Relaxed structures from a DFT study of CH4 adsorbed on hydroxylated monoclinic HfO2(-111), with 2.3 terminal OH and 2.3 bridging OH per nm²

They can include metastable forms and reference structures, such as a clean host or a free molecule. Learned potentials proposed many of the starting structures, and made any amorphous part.

A slab (CH16Hf36O78), relaxed in r2SCAN+rVV10 with the first 45 atoms held:
131
Lattice="11.8704 0 0 -4.9449 11.0328 0 0 0 28" pbc="T T F"
H 5.751 0.775 5.004
H 0.148 4.439 5
H 6.411 8.122 5.001
O 6.536 0.742 5.556
O 0.933 4.409 5.553
O 7.196 8.091 5.554
H 7.313 2.317 5.789
H 1.708 5.995 5.787
H -3.897 9.674 5.787
O 7.827 3.063 6.194
O 2.221 6.74 6.193
O -3.384 10.418 6.194
O 10.59 0.437 6.717
O 4.985 4.115 6.717
O -0.62 7.793 6.717
O 4.18 0.523 6.891
O -1.425 4.201 6.891
O 4.84 7.878 6.891
O 1.743 1.992 7.309
Hf 9.5 2.307 7.263
O 8.008 5.67 7.308
Hf 3.895 5.984 7.263
O 2.403 9.348 7.307
Hf -1.71 9.662 7.263
Hf 6.26 0.164 7.485
O 8.253 0.694 7.528
Hf 3.756 2.563 7.468
Hf 0.655 3.841 7.484
O 2.648 4.372 7.528
Hf -1.849 6.241 7.467
Hf 6.92 7.519 7.484
O -2.957 8.05 7.527
Hf 4.416 9.918 7.467
Hf 0.508 0.409 7.787
Hf 6.774 4.087 7.787
Hf 1.168 7.764 7.787
O 5.817 2.115 8.188
O 0.213 5.793 8.187
O 6.478 9.47 8.187
O -0.555 2.245 8.378
O 5.71 5.923 8.378
O 0.104 9.6 8.378
O 8.502 3.201 8.729
O 2.897 6.879 8.728
O -2.708 10.556 8.728
O 3.698 2.766 9.435
O -1.905 6.448 9.438
O 4.36 10.121 9.434
O 6.613 0.146 9.785
O 1.007 3.829 9.787
O 7.276 7.503 9.79
O 0.205 0.298 9.939
O 6.47 3.977 9.938
O 0.865 7.654 9.94
Hf 5.491 1.976 10.296
Hf -0.117 5.657 10.302
Hf 6.153 9.331 10.297
Hf -0.267 2.277 10.545
Hf 5.999 5.955 10.546
Hf 0.393 9.631 10.546
O 4.224 0.413 10.617
O -1.381 4.091 10.618
O 4.885 7.769 10.616
O 9.626 1.68 10.677
O 4.02 5.36 10.677
O -1.583 9.036 10.683
Hf 8.511 3.493 10.753
Hf 2.907 7.173 10.752
Hf -2.699 10.851 10.752
Hf 8.361 0.117 10.986
Hf 2.755 3.796 10.985
Hf -2.845 7.471 10.996
O 1.769 1.796 11.353
O 8.036 5.47 11.358
O 2.432 9.148 11.356
O 7.235 1.948 11.501
O 1.631 5.629 11.508
O -3.972 9.305 11.507
O 4.55 3.008 11.846
O 5.211 10.361 11.848
O -1.055 6.677 11.865
O -0.277 2.54 12.577
O 5.986 6.215 12.576
O 0.389 9.898 12.574
O 8.8 3.514 12.918
O 3.201 7.204 12.922
O -2.411 10.89 12.919
O 2.424 3.659 13.082
O -3.182 7.333 13.094
O 3.087 11.014 13.084
Hf 1.47 1.683 13.511
Hf 7.733 5.354 13.51
Hf 2.131 9.036 13.512
O 5.596 1.394 13.737
O 6.256 8.748 13.745
Hf 7.59 1.925 13.805
Hf 4.494 3.213 13.809
O -0.007 5.071 13.77
Hf 1.988 5.605 13.801
Hf -1.113 6.885 13.839
Hf -3.619 9.285 13.803
Hf 5.154 10.566 13.812
O 0.241 0.096 14.004
Hf -1.262 3.463 14.038
O 6.506 3.771 14.006
Hf 5.008 7.146 14.037
O 0.906 7.45 14
Hf -0.6 10.829 14.028
O 9.664 1.567 14.41
O 4.062 5.246 14.402
O -1.547 8.938 14.381
O 3.264 1.668 14.573
O -2.352 5.321 14.564
O 3.922 9.02 14.576
O 0.417 2.708 15.101
O 6.684 6.39 15.1
O 1.069 10.067 15.101
H 0.939 3.453 15.501
H 7.201 7.142 15.497
H 1.585 10.815 15.504
O 7.302 1.333 15.731
O 1.729 4.996 15.731
O -3.895 8.688 15.73
H 8.087 1.294 16.282
H 2.531 4.948 16.258
H -3.107 8.639 16.278
H -0.171 6.166 16.535
H -0.698 7.882 16.464
H -1.851 6.603 16.983
C -0.812 6.929 16.985
H -0.48 7.073 18.012

A slab (CH16Hf36O78), relaxed in r2SCAN+rVV10 with the first 45 atoms held:
131
Lattice="11.8704 0 0 -4.9449 11.0328 0 0 0 28" pbc="T T F"
H 5.751 0.775 5.004
H 0.148 4.439 5
H 6.411 8.122 5.001
O 6.536 0.742 5.556
O 0.933 4.409 5.553
O 7.196 8.091 5.554
H 7.313 2.317 5.789
H 1.708 5.995 5.787
H -3.897 9.674 5.787
O 7.827 3.063 6.194
O 2.221 6.74 6.193
O -3.384 10.418 6.194
O 10.59 0.437 6.717
O 4.985 4.115 6.717
O -0.62 7.793 6.717
O 4.18 0.523 6.891
O -1.425 4.201 6.891
O 4.84 7.878 6.891
O 1.743 1.992 7.309
Hf 9.5 2.307 7.263
O 8.008 5.67 7.308
Hf 3.895 5.984 7.263
O 2.403 9.348 7.307
Hf -1.71 9.662 7.263
Hf 6.26 0.164 7.485
O 8.253 0.694 7.528
Hf 3.756 2.563 7.468
Hf 0.655 3.841 7.484
O 2.648 4.372 7.528
Hf -1.849 6.241 7.467
Hf 6.92 7.519 7.484
O -2.957 8.05 7.527
Hf 4.416 9.918 7.467
Hf 0.508 0.409 7.787
Hf 6.774 4.087 7.787
Hf 1.168 7.764 7.787
O 5.817 2.115 8.188
O 0.213 5.793 8.187
O 6.478 9.47 8.187
O -0.555 2.245 8.378
O 5.71 5.923 8.378
O 0.104 9.6 8.378
O 8.502 3.201 8.729
O 2.897 6.879 8.728
O -2.708 10.556 8.728
O 3.698 2.767 9.434
O -1.905 6.448 9.438
O 4.36 10.121 9.434
O 6.613 0.146 9.785
O 1.007 3.829 9.787
O 7.276 7.503 9.79
O 0.205 0.298 9.939
O 6.47 3.977 9.938
O 0.865 7.654 9.94
Hf 5.491 1.976 10.296
Hf -0.118 5.658 10.302
Hf 6.153 9.331 10.297
Hf -0.268 2.278 10.545
Hf 5.999 5.955 10.546
Hf 0.393 9.631 10.546
O 4.224 0.413 10.617
O -1.382 4.091 10.618
O 4.885 7.769 10.615
O 9.626 1.68 10.677
O 4.02 5.36 10.677
O -1.583 9.036 10.683
Hf 8.511 3.493 10.753
Hf 2.907 7.173 10.752
Hf -2.699 10.851 10.751
Hf 8.361 0.117 10.985
Hf 2.755 3.797 10.985
Hf -2.845 7.471 10.997
O 1.768 1.796 11.353
O 8.036 5.47 11.358
O 2.432 9.149 11.356
O 7.235 1.948 11.501
O 1.63 5.629 11.508
O -3.972 9.305 11.507
O 4.55 3.008 11.846
O 5.211 10.361 11.848
O -1.056 6.677 11.866
O -0.277 2.542 12.576
O 5.985 6.215 12.576
O 0.389 9.899 12.574
O 8.8 3.514 12.917
O 3.202 7.204 12.921
O -2.411 10.89 12.918
O 2.424 3.659 13.082
O -3.183 7.333 13.095
O 3.087 11.014 13.084
Hf 1.47 1.684 13.511
Hf 7.733 5.354 13.51
Hf 2.131 9.037 13.512
O 5.596 1.394 13.738
O 6.255 8.748 13.744
Hf 7.589 1.925 13.805
Hf 4.494 3.212 13.809
O -0.008 5.072 13.772
Hf 1.988 5.605 13.8
Hf -1.114 6.887 13.841
Hf -3.619 9.286 13.802
Hf 5.154 10.566 13.811
O 0.24 0.098 14.002
Hf -1.263 3.463 14.038
O 6.506 3.771 14.007
Hf 5.008 7.146 14.037
O 0.906 7.451 13.996
Hf -0.601 10.828 14.028
O 9.664 1.567 14.41
O 4.062 5.246 14.402
O -1.548 8.937 14.381
O 3.263 1.667 14.573
O -2.354 5.319 14.564
O 3.922 9.02 14.576
O 0.417 2.709 15.102
O 6.685 6.391 15.101
O 1.069 10.066 15.102
H 0.937 3.455 15.502
H 7.2 7.141 15.499
H 1.585 10.815 15.503
O 7.302 1.332 15.731
O 1.728 5.004 15.732
O -3.897 8.7 15.731
H 8.088 1.292 16.281
H 2.53 4.957 16.259
H -3.11 8.668 16.282
H -0.06 6.332 16.491
H -1.785 6.814 16.671
H -0.486 8.058 16.68
C -0.755 7.039 16.953
H -0.671 6.918 18.032

A slab (CH16Hf36O78), relaxed in r2SCAN+rVV10 with the first 45 atoms held:
131
Lattice="11.8704 0 0 -4.9449 11.0328 0 0 0 28" pbc="T T F"
H 5.751 0.775 5.004
H 0.148 4.439 5
H 6.411 8.122 5.001
O 6.536 0.742 5.556
O 0.933 4.409 5.553
O 7.196 8.091 5.554
H 7.313 2.317 5.789
H 1.708 5.995 5.787
H -3.897 9.674 5.787
O 7.827 3.063 6.194
O 2.221 6.74 6.193
O -3.384 10.418 6.194
O 10.59 0.437 6.717
O 4.985 4.115 6.717
O -0.62 7.793 6.717
O 4.18 0.523 6.891
O -1.425 4.201 6.891
O 4.84 7.878 6.891
O 1.743 1.992 7.309
Hf 9.5 2.307 7.263
O 8.008 5.67 7.308
Hf 3.895 5.984 7.263
O 2.403 9.348 7.307
Hf -1.71 9.662 7.263
Hf 6.26 0.164 7.485
O 8.253 0.694 7.528
Hf 3.756 2.563 7.468
Hf 0.655 3.841 7.484
O 2.648 4.372 7.528
Hf -1.849 6.241 7.467
Hf 6.92 7.519 7.484
O -2.957 8.05 7.527
Hf 4.416 9.918 7.467
Hf 0.508 0.409 7.787
Hf 6.774 4.087 7.787
Hf 1.168 7.764 7.787
O 5.817 2.115 8.188
O 0.213 5.793 8.187
O 6.478 9.47 8.187
O -0.555 2.245 8.378
O 5.71 5.923 8.378
O 0.104 9.6 8.378
O 8.502 3.201 8.729
O 2.897 6.879 8.728
O -2.708 10.556 8.728
O 3.698 2.767 9.435
O -1.905 6.448 9.438
O 4.36 10.121 9.434
O 6.613 0.146 9.785
O 1.006 3.829 9.787
O 7.276 7.503 9.79
O 0.205 0.298 9.939
O 6.47 3.977 9.938
O 0.865 7.654 9.94
Hf 5.491 1.976 10.296
Hf -0.118 5.658 10.302
Hf 6.153 9.331 10.297
Hf -0.268 2.278 10.545
Hf 5.998 5.955 10.546
Hf 0.393 9.631 10.546
O 4.224 0.413 10.617
O -1.382 4.091 10.618
O 4.885 7.768 10.616
O 9.626 1.68 10.677
O 4.02 5.36 10.677
O -1.583 9.036 10.683
Hf 8.511 3.493 10.753
Hf 2.907 7.173 10.752
Hf -2.699 10.851 10.752
Hf 8.361 0.117 10.985
Hf 2.755 3.796 10.985
Hf -2.845 7.471 10.997
O 1.768 1.796 11.353
O 8.036 5.47 11.358
O 2.432 9.149 11.356
O 7.235 1.948 11.501
O 1.63 5.629 11.508
O -3.972 9.305 11.507
O 4.55 3.008 11.846
O 5.211 10.361 11.848
O -1.056 6.677 11.866
O -0.277 2.541 12.576
O 5.985 6.215 12.576
O 0.389 9.899 12.574
O 8.799 3.514 12.917
O 3.201 7.204 12.921
O -2.411 10.89 12.919
O 2.424 3.659 13.082
O -3.183 7.333 13.095
O 3.086 11.014 13.084
Hf 1.469 1.684 13.511
Hf 7.733 5.354 13.509
Hf 2.131 9.036 13.512
O 5.595 1.394 13.738
O 6.255 8.748 13.744
Hf 7.589 1.924 13.805
Hf 4.494 3.212 13.809
O -0.008 5.071 13.771
Hf 1.988 5.605 13.8
Hf -1.115 6.886 13.841
Hf -3.619 9.286 13.803
Hf 5.154 10.566 13.811
O 0.24 0.097 14.002
Hf -1.263 3.463 14.038
O 6.506 3.771 14.007
Hf 5.008 7.146 14.037
O 0.906 7.451 13.997
Hf -0.601 10.827 14.028
O 9.663 1.567 14.41
O 4.061 5.246 14.402
O -1.548 8.937 14.382
O 3.263 1.667 14.573
O -2.354 5.319 14.563
O 3.922 9.019 14.576
O 0.417 2.709 15.102
O 6.684 6.391 15.101
O 1.07 10.066 15.102
H 0.936 3.454 15.502
H 7.2 7.141 15.499
H 1.585 10.816 15.503
O 7.301 1.332 15.731
O 1.727 5.004 15.732
O -3.897 8.7 15.731
H 8.088 1.291 16.281
H 2.528 4.957 16.26
H -3.111 8.668 16.283
H -0.07 6.33 16.486
H -1.796 6.812 16.665
H -0.495 8.054 16.699
C -0.766 7.031 16.955
H -0.688 6.892 18.033
